Relaxed surfaces of TiO2 (C2/m)

Miller indices refer to the conventional cell with roughly a = 12.2 Å, b = 3.8 Å, c = 6.5 Å, beta = 107.0°. A slab's termination, or an adsorbate's site, needn't be the most stable one. Unless it was free, the lattice is the bulk crystal's, which may come from another functional.

A (001) slab (16 O and 8 Ti atoms), relaxed in r2SCAN+rVV10+U:
24
Lattice="3.7371 0 0 -1.8685 6.0958 0 0 0 25.618" pbc="T T F"
O 0 0.01 7.352
O 0 3.843 7.537
O 1.869 2.234 7.597
Ti 0 1.766 7.89
Ti 1.869 4.325 7.887
O 0 1.631 9.697
O 1.869 4.457 9.66
Ti 0 1.836 11.468
O 0 3.837 11.542
Ti 1.869 4.32 11.484
O 1.869 2.209 11.858
O 0 0.008 11.998
O 1.869 4.172 13.62
O 0 1.97 13.76
O 1.869 0.342 14.076
Ti 1.869 5.956 14.134
Ti 1.869 2.344 14.15
O 1.869 2.549 15.921
O 1.869 5.819 15.958
Ti 1.869 2.414 17.728
Ti 1.869 5.951 17.731
O 0 1.946 18.021
O 1.869 0.337 18.081
O 1.869 4.169 18.266

A (110) slab (24 O and 12 Ti atoms), relaxed in r2SCAN+rVV10+U:
36
Lattice="6.3757 0 0 -1.8319 6.287 0 0 0 24.3886" pbc="T T F"
O 1.135 4.453 7.307
O 2.855 2.29 7.809
O 4.903 0.07 7.921
Ti 2.815 4.531 8.02
O 4.697 3.913 8.123
Ti 4.619 1.818 8.446
O 0.097 2.306 8.839
Ti 0.017 4.368 8.773
O -0.19 6.216 9.029
Ti 1.815 1.66 9.267
O 2.038 4.157 9.621
O 3.795 1.618 10.019
O -0.171 4.192 10.822
O 1.619 1.949 11.243
Ti 1.691 4.259 11.554
O 1.881 5.978 11.87
Ti 3.535 1.537 11.995
O 3.451 3.64 11.96
O 5.278 2.009 12.429
Ti -1.182 4.112 12.394
O -1.36 5.958 12.518
Ti 0.663 1.39 12.834
O 0.735 3.7 13.146
O 2.524 1.457 13.567
O 4.934 4.031 14.37
O 0.315 1.492 14.768
Ti 0.538 3.989 15.122
O 0.712 5.72 15.36
O 2.257 3.343 15.55
Ti 2.336 1.281 15.616
Ti 4.111 3.831 15.942
O 4.032 1.736 16.265
Ti 5.915 1.118 16.369
O 3.826 5.579 16.467
O -0.501 3.359 16.58
O 1.218 1.196 17.081

A (111) slab (32 O and 16 Ti atoms), relaxed in r2SCAN+rVV10+U:
48
Lattice="6.3757 0 0 -0.7366 7.5037 0 0 0 27.5532" pbc="T T F"
O 2.315 6.004 7.481
O 5.693 5.766 7.843
Ti 3.983 6.446 8.187
O 4.834 0.714 8.562
Ti 0.93 5.856 8.68
O 0.899 7.408 9.588
O 2.887 2.51 9.703
O 3.61 5.647 9.709
Ti 4.617 1.759 10.052
O 1.085 4.628 10.141
O 0.109 1.985 10.504
Ti 1.818 1.303 10.717
Ti 2.966 4.376 10.865
O 4.7 3.572 11.001
O 3.811 0.71 11.262
Ti 0.052 3.754 11.656
O 1.941 3.073 12.039
O 2.981 5.568 12.225
O 1.622 0.448 12.517
O -0.171 5.311 12.621
Ti 2.827 7.217 12.944
O -0.167 2.605 13.183
O 4.545 7.457 13.603
Ti -0.088 6.737 13.692
O 3.447 1.644 13.95
Ti 1.705 2.364 13.861
O 1.783 6.497 14.37
Ti 5.165 1.884 14.609
O 1.787 3.79 14.932
O 0.732 1.15 15.036
O 5.012 3.534 15.328
O -0.325 6.028 15.514
Ti 1.564 5.347 15.897
O 4.918 0.887 16.291
O 3.292 5.529 16.553
Ti 5.027 4.726 16.688
Ti 0.535 0.294 16.836
O 1.508 7.116 17.049
O 0.532 4.473 17.412
Ti 3.376 7.343 17.501
O 4.383 3.454 17.844
O 5.105 6.591 17.851
O 0.718 1.693 17.965
Ti 0.686 3.245 18.873
O 3.895 0.883 18.991
Ti 4.009 2.656 19.367
O 2.299 3.336 19.71
O 5.677 3.097 20.072

A (111) slab (48 O and 24 Ti atoms), relaxed in r2SCAN+rVV10+U:
72
Lattice="6.3757 0 0 -0.7366 7.5037 0 0 0 33.5165" pbc="T T F"
O 2.309 6 7.48
O 5.688 5.757 7.84
Ti 3.979 6.443 8.178
O 4.841 0.714 8.55
Ti 0.924 5.847 8.681
O 0.891 7.407 9.577
O 2.886 2.51 9.693
O 3.608 5.64 9.699
Ti 4.619 1.763 10.036
O 1.079 4.623 10.146
O 0.101 1.971 10.537
Ti 1.82 1.297 10.71
Ti 2.958 4.375 10.855
O 4.698 3.566 11.007
O 3.818 0.706 11.237
Ti 0.04 3.736 11.688
O 1.938 3.06 12.029
O 3.006 5.565 12.214
O 1.652 0.448 12.505
O -0.149 5.322 12.61
Ti 2.864 7.223 12.919
O -0.172 2.666 13.277
O 4.594 7.461 13.579
Ti -0.039 6.73 13.696
Ti 1.751 2.375 13.847
O 3.497 1.63 13.957
O 1.833 6.513 14.34
Ti 5.198 1.775 14.666
O 1.925 3.815 14.857
O 0.813 1.13 15.008
O -0.266 5.992 15.509
O 5.01 3.326 15.659
Ti 1.73 5.354 15.872
O 5.069 0.691 16.271
O 3.459 5.512 16.531
Ti 5.196 4.75 16.687
Ti 0.606 0.414 16.829
O 1.607 7.156 16.985
O 0.733 4.473 17.246
Ti 3.335 7.314 17.644
O 0.792 1.838 17.857
O 5.331 6.676 18.007
O 4.99 4.034 18.509
O 3.877 1.349 18.659
Ti 0.604 3.389 18.85
O 3.232 6.155 19.177
O 2.305 3.534 19.559
Ti 4.051 2.789 19.67
Ti 5.104 5.937 19.821
O 0.472 5.207 19.938
O 5.974 2.498 20.239
Ti 2.201 5.444 20.597
O 5.214 7.346 20.907
O 4.15 4.716 21.012
O 2.06 7.103 21.303
O 3.864 2.103 21.487
Ti 5.762 1.428 21.829
O 1.984 4.458 22.279
O 1.104 1.598 22.509
Ti 2.844 0.789 22.662
Ti 3.982 3.867 22.807
O 5.701 3.193 22.98
O 4.723 0.541 23.371
Ti 1.183 3.401 23.48
O 2.916 2.654 23.823
O 1.457 7.028 23.817
O 4.174 5.261 23.939
Ti 4.142 6.821 24.835
O 0.961 4.45 24.967
Ti 1.086 6.225 25.338
O -0.622 6.91 25.677
O 2.757 6.668 26.037

A (40-1) slab (32 O and 16 Ti atoms), relaxed in r2SCAN+rVV10+U:
48
Lattice="3.7371 0 0 1.8685 12.7268 0 0 0 25.8738" pbc="T T F"
O 3.737 2.421 7.313
O 1.869 4.473 7.411
Ti 3.737 4.323 7.799
O 1.869 8.641 8.042
O 3.737 6.346 8.163
O 1.869 12.354 8.306
Ti 3.737 8.016 8.505
Ti 1.869 10.627 8.654
Ti 3.737 1.511 8.785
O 3.737 10.257 8.778
O 1.869 1.39 9.38
O 3.737 3.6 9.51
O 3.737 8.142 10.37
O 1.869 10.291 10.504
Ti 3.737 10.2 11.018
O 3.737 1.501 11.095
Ti 1.869 1.056 11.299
Ti 3.737 3.74 11.365
O 3.737 11.991 11.355
O 3.737 5.519 11.529
O 1.869 3.287 11.706
Ti 3.737 7.27 12.055
O 1.869 7.245 12.503
O 3.737 9.355 12.597
O 1.869 1.203 13.277
O 3.737 3.313 13.371
Ti 1.869 3.288 13.819
O 3.737 7.271 14.168
O 1.869 5.039 14.345
Ti 1.869 6.818 14.509
O 3.737 11.294 14.518
Ti 3.737 9.502 14.575
O 1.869 9.057 14.779
Ti 1.869 0.358 14.856
O 3.737 0.267 15.37
O 1.869 2.416 15.503
O 1.869 6.958 16.364
O 3.737 9.168 16.494
O 1.869 0.301 17.096
Ti 1.869 9.048 17.089
Ti 1.869 12.658 17.22
Ti 1.869 2.542 17.368
O 1.869 10.931 17.568
O 1.869 4.212 17.711
O 3.737 1.917 17.832
Ti 1.869 6.235 18.075
O 3.737 6.085 18.462
O 1.869 8.138 18.561

A (100) slab (16 O and 8 Ti atoms), relaxed in r2SCAN+rVV10+U with the first 10 atoms held:
24
Lattice="3.7371 0 0 0 6.5485 0 0 0 24.9909" pbc="T T F"
Ti 1.869 5.925 10.226
O 0 2.344 10.878
O 1.869 4.316 10.951
Ti 1.869 2.5 11.322
O 1.869 0.442 11.812
O 1.869 2.539 13.179
Ti 1.869 0.481 13.669
O 1.869 5.214 14.039
O 0 0.637 14.113
Ti 1.869 3.605 14.765
O 0 0.59 7.384
O 0 3.46 7.972
Ti 0 5.448 8.01
O 1.869 5.354 8.33
Ti 0 1.9 8.773
O 1.869 1.573 9.365
O 0 6.133 9.79
O 0 3.397 15.201
O 1.869 1.408 15.626
Ti 0 1.081 16.218
O 1.869 4.175 16.661
Ti 0 4.082 16.981
O 0 6.07 17.019
O 0 2.392 17.607

A (71-1) slab (56 O and 28 Ti atoms), relaxed in r2SCAN+rVV10+U:
84
Lattice="7.5398 0 0 0.4922 11.9885 0 0 0 24.9095" pbc="T T F"
O 4.024 0.322 7.023
O 6.595 9.546 7.309
O 2.167 2.913 7.383
O 2.018 7.716 7.544
O 7.156 2.067 7.638
O 6.49 4.803 7.708
Ti 3.542 1.913 7.871
Ti 0.404 3.683 7.936
Ti 5.426 10.905 7.875
Ti 0.721 9.023 7.955
O 1.598 10.573 8.23
O 4.761 2.919 8.86
O 1.388 5.146 8.928
O 4.009 5.86 8.912
O 6.494 11.82 8.866
Ti 2.34 6.763 9.079
Ti 5.407 4.788 9.21
O 4.179 10.395 9.182
Ti 6.734 1.478 9.343
O 3.146 1.129 9.516
O 0.563 8.073 9.486
Ti 2.438 11.565 9.517
O 7.327 3.376 9.718
O 0.677 0.773 9.997
O 3.169 7.985 10.414
O 6.515 5.804 10.504
Ti 0.948 4.487 10.788
O 5.788 8.602 10.762
Ti 3.916 2.448 10.87
Ti 4.226 9.52 10.87
O 5.65 1.437 10.977
O 2.322 3.397 10.976
O 2.441 10.637 11.047
O 4.9 4.031 11.092
Ti 7.185 7.531 11.051
O 1.5 6.28 11.152
O 5.019 10.856 12.073
Ti 2.749 7.276 12.214
O 0.756 8.656 12.206
O 7.516 4.143 12.414
Ti 5.692 5.227 12.369
O 7.633 11.465 12.426
Ti 5.553 0.445 12.541
O 3.729 1.529 12.495
O 4.103 6.196 12.484
O 3.441 9.005 12.703
Ti 1.448 10.385 12.696
O 6.717 6.805 12.837
O 6.345 1.641 13.818
O 2.696 11.381 13.757
O 1.382 2.275 13.934
O 5.594 4.236 13.932
O 1.756 7.024 13.862
Ti 4.551 10.13 13.859
Ti 7.329 3.225 14.039
Ti 7.511 8.141 14.04
Ti 2.757 1.186 14.121
O 5.948 9.059 14.148
O 5.221 11.857 14.405
O 1.027 9.676 14.496
O 3.028 4.899 14.912
O 3.918 2.297 15.192
O 0.558 4.544 15.394
Ti 1.759 6.096 15.392
O 3.633 9.588 15.424
Ti 4.51 4.194 15.567
Ti 5.837 0.885 15.7
O 7.557 7.266 15.727
Ti 1.856 10.898 15.83
O 2.316 0.527 15.981
O 6.483 2.754 16.05
O 5.242 5.841 16.044
O 7.728 11.801 15.997
O 2.599 7.088 16.679
Ti 3.3 1.99 16.974
Ti 0.163 3.759 17.038
Ti 6.31 6.756 17.035
Ti 3.476 8.638 16.955
O 4.754 0.869 17.201
O 4.088 3.605 17.272
O 2.179 9.945 17.365
O 1.538 2.76 17.526
O 5.142 8.115 17.601
O 7.221 5.35 17.887

A (60-1) slab (48 O and 24 Ti atoms), relaxed in r2SCAN+rVV10+U:
72
Lattice="3.7371 0 0 1.8685 18.7889 0 0 0 25.707" pbc="T T F"
O 3.737 6.276 7.094
O 3.737 2.608 7.518
O 1.869 17.189 7.469
O 3.737 9.868 7.691
O 3.737 15.14 7.698
Ti 3.737 4.65 7.797
Ti 3.737 8.087 7.904
Ti 3.737 17.085 7.881
O 1.869 0.36 7.969
O 1.869 4.314 8.008
Ti 1.869 2.056 8.079
O 1.869 7.87 8.235
O 3.737 12.535 9.101
Ti 3.737 14.47 9.296
Ti 3.737 10.808 9.358
O 3.737 4.649 9.683
O 3.737 16.641 9.681
O 3.737 8.308 9.818
O 1.869 2.456 9.91
O 1.869 10.327 9.851
O 1.869 14.45 9.896
Ti 1.869 4.524 10.245
Ti 1.869 8.034 10.245
O 1.869 6.31 10.586
O 1.869 0.063 11.395
O 3.737 10.751 11.416
Ti 3.737 17.065 11.493
O 3.737 14.82 11.584
Ti 1.869 1.85 11.735
Ti 1.869 14.373 11.845
O 1.869 3.973 11.945
Ti 1.869 10.778 11.897
O 1.869 16.713 11.901
O 1.869 8.643 11.98
O 1.869 12.615 12.102
O 3.737 1.903 12.164
O 3.737 16.998 13.543
O 1.869 6.287 13.605
O 1.869 10.258 13.727
O 1.869 2.188 13.807
Ti 1.869 8.124 13.81
O 1.869 14.929 13.762
Ti 1.869 4.529 13.862
Ti 1.869 17.052 13.972
O 3.737 4.082 14.123
Ti 3.737 1.837 14.214
O 3.737 0.05 14.312
O 3.737 8.151 14.291
O 1.869 12.592 15.121
Ti 1.869 10.868 15.462
Ti 1.869 14.378 15.462
O 1.869 4.452 15.811
O 1.869 16.445 15.797
O 1.869 8.575 15.856
O 3.737 10.594 15.889
O 3.737 2.26 16.026
O 3.737 14.253 16.024
Ti 3.737 8.093 16.349
Ti 3.737 4.432 16.411
O 3.737 6.367 16.606
O 1.869 11.032 17.472
Ti 1.869 16.846 17.628
O 1.869 14.588 17.699
O 1.869 18.541 17.738
Ti 3.737 1.817 17.826
Ti 3.737 10.815 17.803
Ti 3.737 14.252 17.91
O 3.737 3.762 18.009
O 3.737 9.034 18.016
O 1.869 1.713 18.238
O 3.737 16.294 18.189
O 3.737 12.626 18.613

A (51-1) slab (48 O and 24 Ti atoms), relaxed in r2SCAN+rVV10+U:
72
Lattice="7.5398 0 0 -1.3601 9.2874 0 0 0 26.6024" pbc="T T F"
O 5.314 1.434 7.243
O 2.307 3.424 7.365
O -0.284 5.725 7.385
Ti 3.977 2.602 7.852
Ti 1.033 4.575 8.037
O -1.182 8.596 7.967
O 4.93 4.037 8.325
Ti 6.115 0.215 8.386
Ti -0.082 7.238 8.493
O 3.646 8.129 8.496
O 1.762 6.125 8.644
O 3.609 1.617 9.279
O 0.032 3.803 9.383
Ti 5.619 4.89 9.769
O 0.942 8.281 9.828
Ti 2.88 7.086 9.883
O -0.791 6.446 9.989
O 6.381 1.058 10.071
O 4.171 5.887 10.202
Ti 2.937 0.628 10.678
O 1.385 1.577 10.706
Ti -0.097 2.557 10.834
O 3.19 8.604 10.954
O 5.651 3.705 11.132
O 1.726 6.326 11.375
Ti 0.042 7.461 11.644
O 5.906 8.271 11.828
Ti 5.91 0.104 11.917
O 3.991 1.515 12.042
O 0.69 3.68 12.201
O 0.98 8.876 12.392
O 6.611 1.812 12.572
O 3.317 4.254 12.581
Ti 4.687 3.166 12.73
Ti 1.731 5.197 12.811
O -0.143 6.23 13.008
O 3.717 8.931 13.594
Ti 3.203 0.677 13.791
Ti 0.247 2.708 13.873
O 1.617 1.62 14.021
O 5.862 4.061 14.03
O 2.594 6.285 14.211
O 4.244 2.194 14.401
O 0.943 4.359 14.561
Ti 6.564 5.769 14.686
O 5.208 6.89 14.774
Ti 3.531 7.7 14.959
O 1.848 8.835 15.228
O 6.823 2.169 15.471
O 0.384 6.557 15.649
Ti 5.031 3.317 15.769
O 3.549 4.297 15.896
Ti 1.997 5.246 15.925
O -0.597 9.275 16.401
O 6.093 4.816 16.532
O 4.365 8.715 16.614
Ti 0.694 8.075 16.719
Ti 6.854 0.984 16.833
O 2.632 6.88 16.774
O 4.902 2.071 17.219
O 1.325 4.256 17.323
O 1.812 9.036 17.958
O -0.073 7.032 18.106
Ti 3.656 7.923 18.109
Ti 6.358 5.659 18.217
O 0.004 1.837 18.277
Ti 3.901 1.298 18.565
O 4.756 6.565 18.636
Ti 0.957 3.272 18.75
O 5.218 0.149 19.217
O 2.627 2.45 19.238
O -0.38 4.44 19.359

A (22-1) slab (48 O and 24 Ti atoms), relaxed in r2SCAN+rVV10+U:
72
Lattice="6.3757 0 0 1.6168 12.7612 0 0 0 26.5349" pbc="T T F"
O 6.445 8.698 7.665
O 6.324 4.46 8.124
O 1.975 6.322 8.097
O 3.466 8.803 8.192
Ti 1.737 8.103 8.293
Ti 1.647 4.649 8.77
Ti 5.102 8.437 8.897
O 3.575 4.2 9.068
O 1.71 2.596 9.232
O 5.037 6.7 9.257
Ti 5.251 4.886 9.551
O 3.81 0.561 9.894
O 1.146 8.356 9.941
O 3.413 11.422 9.934
Ti 3.506 2.374 9.979
O 5.34 2.934 10.261
O 0.914 4.901 10.413
Ti 5.113 11.668 10.575
O 5.119 9.39 10.664
Ti 0.68 2.474 10.841
O 6.98 11.105 10.922
O 0.474 0.768 11.164
Ti 2.319 11.706 11.395
O 2.683 2.589 11.548
O 5.106 5.312 11.563
Ti 7.104 9.119 11.584
O 2.437 9.738 11.976
Ti 6.975 5.596 12.243
O 7.161 7.325 12.209
O 4.339 11.703 12.227
Ti 4.204 9.193 12.465
O 0.527 3.32 12.613
O 3.975 7.481 12.631
O 2.369 5.103 12.796
Ti 4.108 5.661 13.086
O 5.994 9.513 13.108
Ti 2.43 3.121 13.449
O 2.162 12.03 13.427
O 4.17 3.678 13.739
O 2.563 1.3 13.903
O 6.011 5.462 13.922
Ti 3.951 12.349 14.07
O 5.753 1.456 14.326
Ti 5.94 3.186 14.291
O 3.816 9.84 14.308
O 5.718 11.804 14.559
O 1.433 3.47 14.972
O 3.856 6.193 14.987
Ti 7.428 12.423 14.951
Ti 5.837 9.837 15.14
O 6.065 8.014 15.371
O 7.551 10.438 15.613
Ti 5.858 6.308 15.694
O 3.036 12.153 15.871
Ti 3.043 9.875 15.96
O 5.624 3.881 16.122
O 1.199 5.848 16.273
O 5.392 0.425 16.594
Ti 3.032 6.407 16.556
O 2.729 8.221 16.641
O 4.743 10.12 16.601
Ti 1.287 3.896 16.984
O 1.502 2.081 17.278
O 4.829 6.185 17.302
O 2.964 4.581 17.467
Ti 1.437 0.344 17.638
Ti 4.892 4.133 17.765
Ti 4.801 0.679 18.241
O 4.689 12.739 18.342
O 4.563 2.459 18.438
O 6.59 4.321 18.411
O 0.093 0.084 18.87

A (30-1) slab (48 O and 24 Ti atoms), relaxed in r2SCAN+rVV10+U:
72
Lattice="3.7371 0 0 0 19.8601 0 0 0 26.6481" pbc="T T F"
O 0 2.485 7.314
O 1.869 17.296 7.644
O 1.869 4.49 7.716
Ti 0 17.749 7.868
O 0 19.455 7.978
Ti 0 4.264 8.079
Ti 0 1.414 8.687
O 0 6.162 8.81
O 1.869 8.421 9.062
O 1.869 1.158 9.191
O 1.869 14.835 9.284
Ti 0 7.74 9.438
O 0 16.912 9.534
O 0 3.273 9.668
O 1.869 12 9.851
O 0 9.882 10.04
Ti 1.869 10.232 9.988
Ti 1.869 16.595 10.03
O 1.869 18.462 10.596
Ti 1.869 13.718 10.655
O 0 0.895 10.88
Ti 1.869 0.316 10.956
O 0 13.549 11.205
O 0 7.561 11.292
Ti 0 3.042 11.528
O 1.869 15.706 11.602
O 1.869 2.597 11.803
O 1.869 9.633 11.762
O 0 4.779 11.989
Ti 0 9.449 12.27
Ti 0 6.395 12.811
O 1.869 0.216 12.939
O 0 11.181 12.852
O 1.869 13.415 12.902
Ti 0 12.947 13.101
O 1.869 6.338 13.224
O 0 2.287 13.424
Ti 1.869 15.539 13.548
O 0 8.409 13.709
O 0 15.07 13.746
Ti 1.869 2.231 13.838
O 1.869 17.304 13.796
Ti 1.869 19.036 14.378
O 1.869 3.846 14.659
O 0 6.028 14.845
O 0 18.853 14.886
O 0 12.779 15.046
Ti 1.869 5.583 15.12
O 1.869 1.064 15.356
O 1.869 14.936 15.443
Ti 0 8.31 15.692
O 1.869 7.73 15.768
Ti 0 14.767 15.993
O 0 10.023 16.052
Ti 0 11.89 16.618
O 1.869 18.603 16.608
Ti 0 18.253 16.66
O 0 16.485 16.797
O 1.869 5.353 16.98
O 1.869 11.574 17.114
Ti 1.869 0.885 17.211
O 0 13.65 17.364
O 0 7.467 17.457
O 0 0.205 17.586
O 1.869 2.464 17.838
Ti 1.869 7.211 17.962
Ti 1.869 4.361 18.57
O 1.869 9.03 18.67
Ti 1.869 10.736 18.78
O 0 4.135 18.932
O 0 11.19 19.004
O 1.869 6.141 19.334

A (20-1) slab (24 O and 12 Ti atoms), relaxed in r2SCAN+rVV10+U:
36
Lattice="3.7371 0 0 1.8685 7.5287 0 0 0 28.8344" pbc="T T F"
O 3.737 0.642 7.109
Ti 1.869 0.982 7.459
O 1.869 2.601 8.03
O 1.869 5.45 8.188
O 3.737 7.376 8.912
Ti 1.869 4.046 9.284
Ti 1.869 6.939 9.356
O 3.737 3.741 9.698
O 3.737 0.983 10.453
O 1.869 5.677 10.645
Ti 3.737 2.523 11.295
O 1.869 3.094 11.253
O 3.737 4.506 12.535
Ti 1.869 5.014 12.476
O 3.737 1.943 13.151
O 1.869 6.605 13.241
O 1.869 3.842 14.072
Ti 3.737 0.549 14.359
Ti 3.737 3.595 14.475
O 1.869 0.302 14.762
O 3.737 5.068 15.593
O 3.737 2.202 15.683
O 1.869 7.167 16.299
Ti 3.737 6.659 16.358
Ti 3.737 1.622 17.539
O 1.869 1.051 17.581
O 3.737 5.996 18.189
O 3.737 3.161 18.381
O 3.737 0.404 19.136
Ti 3.737 4.735 19.478
Ti 1.869 0.099 19.551
O 1.869 4.298 19.922
O 3.737 6.223 20.646
O 1.869 1.543 20.805
Ti 1.869 3.162 21.375
O 3.737 3.502 21.725

A (42-1) slab (56 O and 28 Ti atoms), relaxed in r2SCAN+rVV10+U:
84
Lattice="7.7572 0 0 -0.6124 11.5951 0 0 0 27.0787" pbc="T T F"
O 2.544 10.338 7.631
O 7.291 7.861 7.779
O 5.086 9.717 7.923
O 2.27 7.516 8.361
Ti 3.472 8.926 8.531
Ti 0.616 6.845 8.818
O -0.041 10.506 8.807
Ti 6.442 9.086 8.884
Ti 1.613 10.985 8.993
O 6.642 5.508 9.083
O 3.393 2.941 9.323
O 1.279 5.061 9.517
O 4.923 7.895 9.515
O 6.109 2.732 10.045
O 2.689 9.774 10.005
Ti 7.343 4.114 10.199
O -0.076 7.705 10.272
Ti 4.504 2 10.426
O 4.041 5.427 10.384
Ti 5.52 6.376 10.365
O 2.532 0.611 10.486
Ti 2.647 4.212 10.463
O 1.045 3.03 10.942
O 6.36 9.783 10.911
O 4.989 0.264 11.178
O 6.694 5.063 11.552
O 3.666 2.831 11.811
Ti 2.713 10.684 11.794
O 0 0.625 12.012
Ti 1.506 1.522 11.952
Ti -0.216 8.615 11.984
O 5.644 7.28 12.145
O 1.256 9.575 12.108
Ti 5.726 10.998 12.147
O 2.383 4.92 12.408
O 4.094 9.769 12.57
O 0.328 7.058 12.939
O 2.732 0.331 13.029
Ti 6.446 5.833 13.391
O 6.534 9.487 13.418
Ti 3.523 3.758 13.543
O 3.136 7.317 13.479
Ti 4.656 8.197 13.535
O 5.043 4.637 13.599
O 1.645 2.467 13.661
Ti 1.733 6.122 13.687
O 6.059 0.028 14.05
O 0.093 4.897 14.14
O 4.085 2.186 14.509
O 5.796 7.034 14.671
Ti 2.453 0.957 14.932
O 2.535 4.674 14.934
O 6.923 2.379 14.97
Ti 0.638 3.339 15.095
Ti 6.673 10.432 15.127
O 0.422 11.33 15.067
Ti 5.466 1.271 15.284
O 4.513 9.123 15.268
O 1.485 6.891 15.526
O 3.802 0.095 15.901
O 7.134 8.924 16.137
O 1.819 2.172 16.168
Ti 5.532 7.742 16.616
O 5.647 11.344 16.592
Ti 2.659 5.579 16.713
O 4.138 6.527 16.694
Ti 3.675 9.954 16.652
O 0.497 4.249 16.806
Ti 0.836 7.84 16.88
O 2.07 9.223 17.033
O 5.49 2.18 17.074
O 3.256 4.06 17.564
O 6.9 6.893 17.561
O 4.786 9.014 17.756
O 1.537 6.447 17.996
Ti 6.566 0.97 18.086
Ti 1.737 2.868 18.195
O 0.463 1.449 18.272
Ti -0.194 5.109 18.261
Ti 4.707 3.028 18.548
O 5.909 4.438 18.718
O 3.093 2.238 19.156
O 0.888 4.094 19.3
O 5.635 1.616 19.447
